Relaxed structures from a DFT study of S on As's site at the extrinsic stacking fault on (111) in GaAs (F-43m)

They can include metastable forms, forms that only their symmetry keeps from distorting, and reference structures, such as a clean host or a free molecule. Many lattices were held, and may come from another functional. Learned potentials proposed many of the starting structures, and made any amorphous part.

A periodic cell with the fault and a point defect at one site (83 As, 84 Ga and 1 S atoms, charge +1), relaxed in r2SCAN:
168
Lattice="12.0318 -6.9465 0 0 13.8931 0 0 0 22.9622" pbc="T T T"
As 6.015 -3.471 2.435
As 10.027 -3.473 2.435
As -0.001 0.001 2.434
As 4.01 0 2.435
As 8.021 0.001 2.434
As 2.004 3.475 2.435
As 6.016 3.475 2.434
As 10.025 3.473 2.435
As 0.001 6.947 2.435
As 4.01 6.948 2.434
As 8.019 6.947 2.435
As 2.005 10.422 2.435
Ga 8.021 -4.63 3.248
Ga 10.027 -1.157 3.248
Ga 4.011 2.317 3.243
Ga 10.026 5.79 3.248
Ga 0 9.263 3.248
Ga 4.01 9.263 3.249
Ga 2.004 -1.155 3.252
Ga 6.016 -1.155 3.252
Ga 0.001 2.315 3.252
Ga 8.02 2.315 3.251
Ga 2.007 5.79 3.252
Ga 6.013 5.79 3.251
As 8.021 -4.631 5.706
As 2.005 -1.154 5.713
As 6.016 -1.155 5.713
As 10.026 -1.157 5.706
As 0.002 2.314 5.713
As 4.011 2.316 5.705
As 8.019 2.314 5.713
As 2.008 5.788 5.713
As 6.013 5.787 5.713
As 10.027 5.789 5.706
As 0 9.262 5.706
As 4.011 9.262 5.706
Ga 10.026 -5.789 6.527
Ga 4.011 -2.316 6.525
Ga 8.022 -2.316 6.527
Ga 2.013 1.163 6.533
Ga 6.009 1.162 6.533
Ga 10.027 1.158 6.527
Ga -0.001 4.632 6.525
Ga 4.011 4.623 6.533
Ga 8.023 4.632 6.524
Ga 2.006 8.105 6.527
Ga 6.016 8.105 6.527
Ga 0 11.577 6.527
As 8.023 -2.318 9.001
As 12.028 -2.314 8.998
As 2.002 1.154 9.024
As 6.021 1.154 9.024
As 10.029 1.156 9.001
As 4.011 4.635 9.024
As 8.027 4.632 8.998
As 2.006 8.105 9.001
As 6.017 8.105 9.001
As 10.026 8.102 9.001
As 0 11.575 9.001
As 4.012 11.571 8.998
Ga 12.023 -4.624 9.815
Ga 6.015 -1.172 9.814
Ga 10.023 -1.157 9.821
Ga 4.011 2.314 9.793
Ga 8.032 2.322 9.814
Ga 1.994 5.792 9.815
Ga 6.028 5.792 9.815
Ga 10.03 5.789 9.821
Ga 0.001 9.261 9.824
Ga 4.011 9.257 9.821
Ga 8.022 9.26 9.823
Ga 2.008 12.722 9.815
As 10.032 -1.162 12.274
As 2.001 -1.142 12.268
As 6.023 -1.141 12.268
As 0.014 2.3 12.268
S 4.012 2.313 12.279
As 8.01 2.3 12.268
As 2.025 5.783 12.268
As 5.999 5.783 12.268
As 10.024 5.784 12.274
As 0.001 9.26 12.278
As 4.012 9.265 12.274
As 8.022 9.26 12.278
Ga 6.012 -3.47 13.11
Ga 10.034 -3.474 13.111
Ga 4.012 -0.033 13.116
Ga 8.033 -0.008 13.115
Ga 1.98 3.486 13.115
Ga 6.043 3.486 13.115
Ga 10.021 3.473 13.112
Ga 0.003 6.938 13.11
Ga 8.02 6.938 13.112
Ga 12.022 6.938 13.114
Ga 4.012 6.956 13.115
Ga 2.011 10.422 13.111
As 6.017 -3.473 15.573
As 10.029 -3.477 15.574
As 4.012 0.013 15.57
As 8.028 -0.005 15.575
As 2.019 3.464 15.57
As 6.004 3.464 15.569
As 10.025 3.47 15.574
As 0.003 6.943 15.573
As 8.021 6.943 15.575
As 12.027 6.941 15.574
As 4.012 6.952 15.575
As 2.006 10.42 15.574
Ga 8.022 -4.633 16.397
Ga 12.03 -4.639 16.392
Ga 6.024 -1.16 16.393
Ga 10.034 -1.163 16.401
Ga 4.011 2.314 16.415
Ga 8.025 2.308 16.393
Ga 2.01 5.793 16.393
Ga 6.014 5.792 16.393
Ga 10.022 5.783 16.402
Ga 0.001 9.26 16.397
Ga 4.012 9.267 16.402
Ga 2 12.734 16.393
As 8.022 -4.632 18.848
As 2.009 -1.157 18.845
As 6.013 -1.157 18.845
As 0.003 2.316 18.845
As 8.019 2.317 18.845
As 2.005 5.785 18.845
As 6.017 5.784 18.845
As 0 9.261 18.848
As 10.027 -1.159 18.85
As 4.011 2.315 18.859
As 10.028 5.788 18.851
As 4.011 9.261 18.851
Ga 10.028 -5.788 19.666
Ga 4.011 -2.317 19.668
Ga 8.021 -2.316 19.666
Ga 2.003 1.156 19.669
Ga 6.019 1.155 19.67
Ga 10.026 1.158 19.666
Ga 0 4.63 19.668
Ga 4.011 4.634 19.669
Ga 8.023 4.631 19.668
Ga 2.006 8.103 19.666
Ga 6.017 8.102 19.665
Ga 0.002 11.577 19.666
As 10.027 -5.788 22.121
As 4.01 -2.315 22.122
As 8.02 -2.315 22.121
As 2.006 1.158 22.123
As 6.016 1.158 22.123
As 10.026 1.158 22.121
As 0 4.631 22.122
As 4.011 4.631 22.123
As 8.021 4.632 22.122
As 2.005 8.104 22.121
As 6.016 8.104 22.121
As 0.001 11.578 22.121
Ga 6.016 -3.473 22.939
Ga 10.027 -3.473 22.94
Ga 0 0 22.939
Ga 4.011 0 22.94
Ga 8.021 0 22.94
Ga 2.005 3.474 22.94
Ga 6.017 3.474 22.939
Ga 10.027 3.473 22.94
Ga 0 6.947 22.939
Ga 4.011 6.947 22.939
Ga 8.021 6.947 22.94
Ga 2.005 10.42 22.94

A periodic cell with the fault and a point defect at one site (83 As, 84 Ga and 1 S atoms, charge +1), relaxed in r2SCAN:
168
Lattice="12.0318 -6.9465 0 0 13.8931 0 0 0 22.9622" pbc="T T T"
As 12.03 -6.945 2.437
As 6.018 -3.473 2.43
As 10.032 -3.475 2.445
As 4.012 0.002 2.437
As 8.024 0.001 2.431
As 2.005 3.477 2.438
As 6.01 3.472 2.444
As 10.024 3.473 2.431
As 8.018 6.948 2.431
As -0.001 6.952 2.43
As 4.011 6.952 2.431
As 2.005 10.429 2.445
Ga 8.022 -4.631 3.248
Ga 6.021 -1.158 3.242
Ga 10.029 -1.155 3.248
Ga 8.021 2.315 3.248
Ga 12.03 2.32 3.248
Ga 2.005 5.797 3.242
Ga 6.014 5.792 3.248
Ga 10.022 5.788 3.242
Ga 4.013 9.267 3.248
Ga 2.005 -1.144 3.255
Ga 0.009 2.313 3.256
Ga 4.002 2.313 3.255
As 8.021 -4.632 5.707
As 12.028 -4.628 5.734
As 6.025 -1.162 5.7
As 10.029 -1.156 5.707
As 4.019 2.32 5.733
As 8.025 2.315 5.707
As 2.007 5.797 5.7
As 6.018 5.791 5.707
As 10.021 5.785 5.701
As 0.001 9.26 5.707
As 4.014 9.261 5.707
As 2.007 12.729 5.734
Ga 4.027 -2.319 6.524
Ga 8.029 -2.318 6.531
Ga 6.029 1.147 6.524
Ga 2.009 1.158 6.501
Ga 10.029 1.158 6.533
Ga 0.006 4.646 6.525
Ga 4.009 4.646 6.524
Ga 8.019 4.629 6.531
Ga 12.019 4.627 6.524
Ga 2.008 8.11 6.531
Ga 6.018 8.104 6.533
Ga 10.018 8.094 6.525
As 4.022 -2.299 8.994
As 8.029 -2.321 9.001
As 6.006 1.138 8.994
S 2.009 1.156 9.007
As 10.029 1.155 9.003
As 0.024 4.625 8.995
As 3.992 4.626 8.994
As 8.019 4.626 9.002
As 12.027 4.649 8.994
As 2.008 8.107 9.001
As 6.019 8.102 9.004
As 10.043 8.085 8.995
Ga 8.031 -4.634 9.833
Ga 12.01 -4.619 9.835
Ga 6.03 -1.167 9.842
Ga 10.032 -1.167 9.833
Ga 4.041 2.329 9.836
Ga 8.017 2.313 9.833
Ga 2.007 5.799 9.842
Ga 6.015 5.78 9.833
Ga 10.017 5.779 9.842
Ga 0.006 9.266 9.833
Ga 4.009 9.265 9.833
Ga 2.009 12.701 9.836
As 6.023 -1.164 12.285
As 10.032 -1.161 12.28
As 2.007 -1.139 12.275
As 0.021 2.301 12.275
As 3.993 2.301 12.275
As 8.021 2.307 12.28
As 2.008 5.792 12.285
As 6.013 5.786 12.28
As 10.022 5.781 12.285
As -0.001 9.262 12.28
As 4.015 9.262 12.28
As 8.025 9.254 12.28
Ga 10.029 -3.478 13.094
Ga 4.023 -0.01 13.114
Ga 8.026 -0.006 13.112
Ga 2.007 3.482 13.114
Ga 6.016 3.469 13.094
Ga 10.024 3.467 13.111
Ga 0.002 6.946 13.11
Ga 4.012 6.947 13.112
Ga 8.019 6.941 13.112
Ga 12.022 6.937 13.113
Ga 2.007 10.417 13.094
Ga 6.021 10.414 13.11
As 6.019 -3.476 15.574
As 10.032 -3.479 15.563
As 4.012 -0.003 15.577
As 8.023 -0.005 15.575
As 2.006 3.472 15.576
As 6.01 3.467 15.563
As 10.024 3.469 15.575
As 0.001 6.946 15.574
As 4.01 6.947 15.575
As 8.02 6.942 15.575
As 2.005 10.424 15.562
As -0.001 13.89 15.575
Ga 8.025 -4.634 16.392
Ga 6.019 -1.162 16.397
Ga 10.03 -1.163 16.392
Ga 0.001 2.313 16.395
Ga 4.011 2.313 16.396
Ga 8.017 2.312 16.392
Ga 2.006 5.79 16.397
Ga 6.014 5.783 16.392
Ga 10.024 5.784 16.397
Ga 0.002 9.263 16.392
Ga 4.01 9.264 16.392
Ga 2.005 12.734 16.396
As 8.021 -4.631 18.846
As 12.03 -4.631 18.848
As 2.003 -1.158 18.848
As 10.026 -1.16 18.846
As 4.009 2.316 18.849
As 8.017 2.316 18.846
As 6.013 5.786 18.846
As 0 9.264 18.846
As 4.008 9.264 18.846
As 6.015 -1.159 18.851
As 2.003 5.79 18.851
As 10.024 5.788 18.851
Ga 10.025 -5.789 19.665
Ga 4.009 -2.315 19.666
Ga 8.023 -2.317 19.666
Ga 2.004 1.158 19.664
Ga 6.014 1.157 19.666
Ga 10.025 1.158 19.658
Ga -0.001 4.631 19.666
Ga 4.008 4.631 19.666
Ga 8.018 4.63 19.666
Ga 12.03 4.631 19.666
Ga 2.004 8.108 19.666
Ga 6.014 8.104 19.658
As 10.024 -5.787 22.123
As 4.009 -2.312 22.123
As 8.023 -2.316 22.124
As 12.03 -2.314 22.123
As 2.003 1.16 22.121
As 6.014 1.159 22.124
As 10.024 1.16 22.115
As 4.008 4.634 22.124
As 8.016 4.631 22.124
As 12.029 4.633 22.123
As 2.004 8.111 22.124
As 6.014 8.106 22.116
Ga 6.015 -3.472 22.933
Ga 10.029 -3.474 22.943
Ga -0.001 0.003 22.936
Ga 4.008 0.003 22.938
Ga 8.021 0.002 22.935
Ga 12.03 0.004 22.933
Ga 2.003 3.475 22.938
Ga 6.01 3.473 22.943
Ga 10.024 3.474 22.935
Ga 8.018 6.948 22.935
Ga 4.009 6.951 22.935
Ga 2.004 10.427 22.944

A periodic cell with the fault and a point defect at one site (83 As, 84 Ga and 1 S atoms, charge +1), relaxed in r2SCAN:
168
Lattice="12.0318 -6.9465 0 0 13.8931 0 0 0 22.9622" pbc="T T T"
As 6.012 -3.472 2.433
As 10.026 -3.474 2.435
As 0 0 2.436
As 4.01 0 2.435
As 8.02 -0.001 2.442
As 2.005 3.473 2.435
As 6.018 3.475 2.433
As 10.026 3.473 2.435
As -0.001 6.943 2.433
As 4.01 6.946 2.441
As 8.021 6.946 2.434
As 2.004 10.42 2.435
Ga 8.019 -4.631 3.25
Ga 2.005 -1.158 3.252
Ga 6.014 -1.158 3.255
Ga 10.027 -1.16 3.255
Ga 0 2.316 3.252
Ga 4.012 2.316 3.25
Ga 8.021 2.317 3.254
Ga 2.004 5.787 3.254
Ga 6.017 5.788 3.254
Ga 10.026 5.788 3.252
Ga -0.001 9.26 3.25
Ga 4.009 9.263 3.254
As 8.018 -4.63 5.708
As 12.03 -4.632 5.709
As 2.003 -1.157 5.709
As 6.011 -1.158 5.711
As 10.027 -1.16 5.711
As 4.009 2.316 5.707
As 8.02 2.318 5.71
As 12.03 2.315 5.708
As 2.002 5.787 5.711
As 6.017 5.789 5.711
As 10.026 5.79 5.708
As 4.007 9.265 5.711
Ga 10.025 -5.789 6.529
Ga 4.005 -2.313 6.537
Ga 8.019 -2.314 6.528
Ga 2.004 1.158 6.529
Ga 6.015 1.159 6.528
Ga 10.024 1.157 6.528
Ga -0.001 4.626 6.537
Ga 4.01 4.632 6.527
Ga 8.024 4.634 6.536
Ga 12.03 4.631 6.529
Ga 2.004 8.103 6.528
Ga 6.013 8.105 6.528
As 10.022 -5.787 9.005
As 4.002 -2.311 9.013
As 8.017 -2.314 9
As 12.03 -2.323 9.013
As 2.005 1.159 9.005
As 6.017 1.16 9
As 10.025 1.154 9
As 4.012 4.632 8.999
As 8.026 4.635 9.013
As 12.03 4.628 9.005
As 2.004 8.101 9
As 6.012 8.106 9
Ga 8.015 -4.628 9.814
Ga 12.03 -4.643 9.825
Ga 6.013 -1.155 9.819
Ga 10.023 -1.161 9.819
Ga 4.014 2.318 9.814
Ga 8.023 2.315 9.818
Ga 12.03 2.309 9.814
Ga 2.006 5.786 9.818
Ga 6.015 5.792 9.818
Ga 10.034 5.794 9.825
Ga 4.005 9.261 9.818
Ga 1.993 12.741 9.825
As 8.015 -4.627 12.27
As 2.012 -1.162 12.301
As 6.019 -1.157 12.275
As 10.026 -1.157 12.275
As 0.001 2.321 12.301
As 4.018 2.319 12.269
As 8.022 2.313 12.274
As 2.007 5.789 12.275
As 6.015 5.789 12.274
As 10.021 5.785 12.301
As 0.001 9.253 12.269
As 4.012 9.26 12.275
Ga 6.011 -3.471 13.099
Ga 10.013 -3.47 13.093
Ga 4.022 0.01 13.092
Ga 8.022 0 13.1
Ga 2.02 3.476 13.092
Ga 6.021 3.475 13.098
Ga 10.031 3.458 13.092
Ga 0 6.94 13.099
Ga 4.011 6.946 13.1
Ga 8.011 6.956 13.092
Ga 2.002 10.405 13.092
Ga 0.001 13.891 13.069
As 6.013 -3.471 15.569
As 10.021 -3.494 15.563
S 0.004 -0.002 15.574
As 4 0.016 15.563
As 8.023 -0.001 15.571
As 2.016 3.453 15.562
As 6.023 3.475 15.569
As 10.049 3.475 15.562
As 0.002 6.94 15.569
As 4.013 6.946 15.571
As 8.037 6.962 15.562
As 1.987 10.42 15.562
Ga 8.012 -4.625 16.41
Ga 2.035 -1.175 16.403
Ga 6.011 -1.159 16.401
Ga 10.032 -1.164 16.401
Ga 0.003 2.345 16.403
Ga 4.024 2.322 16.41
Ga 8.026 2.321 16.401
Ga 2.004 5.782 16.401
Ga 6.025 5.788 16.4
Ga 10.003 5.772 16.404
Ga 0.002 9.248 16.41
Ga 4.01 9.267 16.401
As 1.988 -1.148 18.845
As 0.002 2.292 18.845
As 8.027 2.314 18.85
As 2.01 5.785 18.85
As 6.019 5.792 18.849
As 10.048 5.798 18.846
As 8.017 -4.629 18.857
As 6.016 -1.155 18.85
As 10.026 -1.162 18.85
As 4.019 2.318 18.857
As 0.001 9.254 18.857
As 4.008 9.261 18.85
Ga 10.018 -5.783 19.678
Ga 4.011 -2.316 19.659
Ga 8.02 -2.314 19.676
Ga 2.018 1.163 19.678
Ga 6.022 1.158 19.676
Ga 10.027 1.153 19.676
Ga 0.002 4.629 19.658
Ga 4.016 4.633 19.675
Ga 8.024 4.631 19.658
Ga 2.008 8.099 19.676
Ga 6.014 8.104 19.675
Ga 0.002 11.564 19.678
As 10.027 -5.79 22.126
As 4.004 -2.313 22.115
As 8.02 -2.315 22.127
As 2.006 1.157 22.127
As 6.019 1.158 22.127
As 10.027 1.154 22.127
As 0.001 4.622 22.114
As 4.014 4.632 22.126
As 8.029 4.634 22.114
As 2.006 8.101 22.127
As 6.014 8.104 22.126
As 0 11.576 22.127
Ga 6.012 -3.471 22.939
Ga 10.026 -3.473 22.943
Ga 0.001 -0.001 22.944
Ga 4.013 0 22.943
Ga 8.022 -0.001 22.95
Ga 2.008 3.474 22.943
Ga 6.021 3.475 22.939
Ga 10.027 3.471 22.943
Ga 0.001 6.94 22.939
Ga 4.012 6.946 22.949
Ga 8.021 6.946 22.943
Ga 2.006 10.417 22.943

A periodic cell with the fault and a point defect at one site (83 As, 84 Ga and 1 S atoms, charge +1), relaxed in r2SCAN:
168
Lattice="12.0318 -6.9465 0 0 13.8931 0 0 0 22.9622" pbc="T T T"
As 6.017 -3.474 2.432
As 10.024 -3.472 2.434
As 8.027 -0.002 2.428
As 10.029 3.475 2.433
As 12.026 6.945 2.428
As -0.001 6.95 2.433
As 4.01 6.954 2.429
As 8.021 6.95 2.433
As 2.004 10.42 2.433
As 4.011 -0.004 2.455
As 2.002 3.477 2.457
As 6.021 3.477 2.455
Ga 12.023 -4.638 3.243
Ga 6.029 -1.161 3.242
Ga 4.012 2.316 3.221
Ga 8.032 2.308 3.243
Ga 2.008 5.802 3.243
Ga 6.014 5.802 3.243
Ga 10.023 5.789 3.249
Ga 4.011 9.268 3.25
Ga 1.994 12.733 3.243
Ga 8.022 -4.63 3.255
Ga 10.031 -1.159 3.25
Ga 0.001 9.263 3.255
As 8.024 -4.632 5.712
As 2.027 -1.155 5.699
As 6.001 -1.155 5.698
As 10.026 -1.157 5.706
As 0.017 2.329 5.699
S 4.015 2.313 5.713
As 8.012 2.329 5.699
As 2.003 5.769 5.7
As 6.024 5.769 5.699
As 10.033 5.79 5.705
As 0.003 9.261 5.712
As 4.014 9.256 5.705
Ga 10.038 -5.792 6.544
Ga 8.023 -2.309 6.544
Ga 12.025 -2.31 6.548
Ga 1.984 1.142 6.548
Ga 6.047 1.141 6.548
Ga 10.022 1.155 6.544
Ga 8.035 4.636 6.548
Ga 4.014 4.658 6.548
Ga 2.014 8.098 6.544
Ga 6.014 8.097 6.544
Ga 0.005 11.585 6.543
Ga 4.014 11.564 6.547
As 10.032 -5.791 9.007
As 8.024 -2.318 9.007
As 2.023 1.163 9.002
As 6.007 1.163 9.002
As 10.029 1.156 9.007
As -0.001 4.632 9.009
As 4.015 4.613 9.002
As 8.031 4.632 9.008
As 2.009 8.1 9.007
As 6.019 8.1 9.006
As 0.005 11.576 9.006
As 4.015 11.569 9.007
Ga 8.025 -4.634 9.83
Ga 6.017 -1.166 9.824
Ga 10.024 -1.157 9.834
Ga 0.001 2.318 9.825
Ga 4.014 2.313 9.848
Ga 8.028 2.318 9.825
Ga 2.003 5.786 9.825
Ga 6.025 5.786 9.825
Ga 10.035 5.789 9.834
Ga 0.003 9.26 9.83
Ga 4.014 9.253 9.834
Ga 2.012 12.727 9.824
As 8.024 -4.633 12.278
As 2.007 -1.157 12.275
As 6.019 -1.156 12.275
As 10.029 -1.16 12.282
As 0.006 2.311 12.275
As 4.013 2.313 12.289
As 8.02 2.311 12.275
As 2.011 5.785 12.276
As 6.015 5.785 12.275
As 10.029 5.786 12.281
As 0.002 9.26 12.278
As 4.013 9.26 12.281
Ga 6.019 -3.473 13.1
Ga 10.03 -3.477 13.101
Ga 4.012 -0.006 13.105
Ga 8.024 -0.003 13.106
Ga 2.004 3.473 13.106
Ga 6.02 3.473 13.105
Ga 10.027 3.469 13.101
Ga 0.004 6.944 13.102
Ga 4.012 6.945 13.106
Ga 8.022 6.944 13.101
Ga 2.007 10.419 13.1
Ga 0.001 13.89 13.105
As 6.016 -3.472 15.568
As 10.027 -3.474 15.569
As -0.001 0 15.573
As 4.01 -0.001 15.572
As 8.021 -0.001 15.574
As 2.004 3.473 15.572
As 6.016 3.473 15.571
As 10.025 3.472 15.569
As 0.001 6.946 15.57
As 4.01 6.947 15.574
As 8.019 6.946 15.569
As 2.004 10.421 15.569
Ga 8.02 -4.631 16.387
Ga 2.004 -1.158 16.391
Ga 6.015 -1.158 16.391
Ga 10.029 -1.159 16.391
Ga -0.001 2.315 16.392
Ga 4.01 2.316 16.389
Ga 8.02 2.316 16.392
Ga 2.005 5.789 16.392
Ga 6.015 5.789 16.391
Ga 10.024 5.788 16.39
Ga -0.001 9.262 16.387
Ga 4.01 9.265 16.39
As 8.017 -4.629 18.843
As 12.028 -4.63 18.848
As 2.001 -1.155 18.848
As 6.012 -1.156 18.848
As 10.027 -1.158 18.849
As 4.007 2.318 18.845
As 8.018 2.317 18.848
As 12.029 2.317 18.843
As 2.002 5.791 18.848
As 6.012 5.791 18.848
As 10.02 5.789 18.848
As 4.007 9.268 18.848
Ga 10.021 -5.787 19.659
Ga 4.007 -2.309 19.667
Ga 8.02 -2.314 19.659
Ga 2.003 1.161 19.66
Ga 6.012 1.16 19.66
Ga 10.024 1.159 19.659
Ga 0 4.631 19.668
Ga 4.007 4.633 19.66
Ga 8.015 4.631 19.667
Ga 12.027 4.632 19.659
Ga 2.003 8.108 19.66
Ga 6.013 8.108 19.659
As 10.021 -5.787 22.118
As 4.008 -2.306 22.131
As 8.02 -2.314 22.118
As 2.001 1.16 22.121
As 6.014 1.16 22.121
As 10.025 1.16 22.118
As 0.003 4.63 22.131
As 4.007 4.636 22.122
As 8.013 4.631 22.131
As 12.027 4.633 22.119
As 2.002 8.109 22.119
As 6.013 8.109 22.118
Ga 6.015 -3.469 22.934
Ga 10.024 -3.473 22.936
Ga 4.008 0.014 22.94
Ga 8.022 0.001 22.931
Ga 2.013 3.47 22.941
Ga 6.004 3.471 22.939
Ga 10.024 3.474 22.936
Ga 12.026 6.948 22.93
Ga 0 6.95 22.935
Ga 4.008 6.953 22.931
Ga 8.017 6.95 22.936
Ga 2.001 10.424 22.936

A periodic cell with the fault and a point defect at one site (83 As, 84 Ga and 1 S atoms, charge +1), relaxed in r2SCAN:
168
Lattice="12.0318 -6.9465 0 0 13.8931 0 0 0 22.9622" pbc="T T T"
As 6.013 -3.472 2.433
As 10.022 -3.491 2.426
S 0.001 0 2.438
As 3.999 0.012 2.426
As 8.022 0 2.435
As 2.012 3.455 2.426
As 6.02 3.475 2.432
As 10.045 3.477 2.426
As 0 6.942 2.432
As 4.011 6.946 2.435
As 8.035 6.959 2.426
As 1.988 10.423 2.426
Ga 8.013 -4.626 3.268
Ga 2.032 -1.174 3.268
Ga 6.011 -1.16 3.263
Ga 10.031 -1.163 3.263
Ga 0.001 2.347 3.269
Ga 4.021 2.32 3.267
Ga 8.024 2.321 3.263
Ga 2.002 5.784 3.263
Ga 6.023 5.787 3.263
Ga 10.001 5.772 3.269
Ga 0.001 9.251 3.267
Ga 4.01 9.268 3.263
As 8.017 -4.629 5.715
As 6.016 -1.154 5.712
As 10.025 -1.161 5.712
As 1.987 -1.147 5.709
As 0.001 2.293 5.71
As 4.017 2.318 5.714
As 8.026 2.315 5.712
As 2.009 5.785 5.712
As 6.018 5.792 5.712
As 10.047 5.799 5.71
As 0.001 9.256 5.715
As 4.008 9.261 5.712
Ga 10.017 -5.782 6.547
Ga 4.011 -2.316 6.527
Ga 8.019 -2.314 6.543
Ga 2.018 1.164 6.547
Ga 6.02 1.159 6.543
Ga 10.028 1.154 6.543
Ga 0.001 4.63 6.527
Ga 4.014 4.632 6.543
Ga 8.023 4.631 6.527
Ga 2.006 8.101 6.543
Ga 6.014 8.106 6.543
Ga 0.002 11.564 6.547
As 10.027 -5.789 9.008
As 4.006 -2.313 8.996
As 8.02 -2.315 9.007
As 2.007 1.158 9.009
As 6.018 1.159 9.007
As 10.028 1.155 9.007
As 0.001 4.625 8.996
As 4.014 4.631 9.007
As 8.027 4.633 8.996
As 2.005 8.102 9.007
As 6.015 8.105 9.007
As 0.001 11.577 9.009
Ga 8.019 -4.63 9.828
Ga 2.006 -1.158 9.828
Ga 6.013 -1.158 9.825
Ga 10.028 -1.162 9.824
Ga 0 2.315 9.828
Ga 4.014 2.316 9.828
Ga 8.024 2.317 9.824
Ga 2.005 5.785 9.824
Ga 6.02 5.789 9.825
Ga 10.026 5.788 9.828
Ga 0 9.259 9.828
Ga 4.009 9.264 9.825
As 8.022 -4.631 12.279
As 2.006 -1.158 12.279
As 6.014 -1.159 12.277
As 10.029 -1.159 12.277
As 0.001 2.316 12.278
As 4.011 2.315 12.278
As 8.022 2.318 12.277
As 2.004 5.788 12.277
As 6.019 5.788 12.277
As 10.027 5.789 12.279
As 0.001 9.263 12.279
As 4.011 9.265 12.277
Ga 6.017 -3.474 13.103
Ga 10.027 -3.474 13.101
Ga 0 0 13.1
Ga 4.011 0 13.101
Ga 8.021 0 13.095
Ga 2.006 3.473 13.101
Ga 6.015 3.472 13.102
Ga 10.027 3.473 13.101
Ga 0 6.948 13.102
Ga 4.011 6.946 13.095
Ga 8.022 6.947 13.101
Ga 2.005 10.42 13.101
As 6.02 -3.475 15.574
As 10.028 -3.473 15.572
As 0.001 0 15.57
As 4.011 0 15.572
As 8.022 0 15.566
As 2.006 3.474 15.572
As 6.013 3.472 15.573
As 10.027 3.474 15.572
As 4.011 6.947 15.566
As 8.022 6.946 15.572
As 0 6.951 15.573
As 2.006 10.42 15.572
Ga 8.026 -4.633 16.394
Ga 2.005 -1.157 16.387
Ga 6.018 -1.158 16.386
Ga 10.027 -1.156 16.386
Ga 0.001 2.315 16.387
Ga 4.008 2.314 16.394
Ga 8.02 2.315 16.386
Ga 2.006 5.791 16.386
Ga 6.015 5.789 16.386
Ga 10.028 5.79 16.387
Ga 0.001 9.267 16.394
Ga 4.013 9.261 16.386
As 2.007 -1.159 18.848
As 6.018 -1.159 18.844
As 10.027 -1.156 18.844
As 0 2.317 18.847
As 8.02 2.314 18.844
As 2.006 5.791 18.844
As 6.014 5.788 18.843
As 10.025 5.788 18.848
As 4.013 9.261 18.844
As 8.027 -4.635 18.856
As 4.006 2.312 18.856
As 0 9.269 18.856
Ga 10.037 -5.794 19.665
Ga 4.015 -2.318 19.656
Ga 8.025 -2.315 19.66
Ga 1.996 1.152 19.665
Ga 6.016 1.155 19.66
Ga 10.025 1.159 19.659
Ga 0.001 4.635 19.655
Ga 4.009 4.632 19.659
Ga 8.018 4.629 19.655
Ga 2.008 8.106 19.66
Ga 6.017 8.102 19.66
Ga 0.001 11.589 19.665
As 10.023 -5.788 22.143
As 4.016 -2.319 22.116
As 8.021 -2.314 22.12
As 2.01 1.16 22.142
As 6.019 1.157 22.12
As 10.026 1.156 22.119
As 0 4.636 22.116
As 4.012 4.632 22.119
As 8.017 4.628 22.115
As 2.007 8.102 22.12
As 6.015 8.103 22.12
As 0.001 11.572 22.143
Ga 6.021 -3.476 22.938
Ga 10.029 -3.462 22.932
Ga 0.001 -0.001 22.91
Ga 4.021 -0.008 22.931
Ga 8.022 0 22.941
Ga 2.004 3.485 22.931
Ga 6.013 3.471 22.937
Ga 10.016 3.469 22.931
Ga 4.011 6.946 22.941
Ga 8.013 6.938 22.932
Ga 0.001 6.95 22.937
Ga 2.018 10.415 22.932
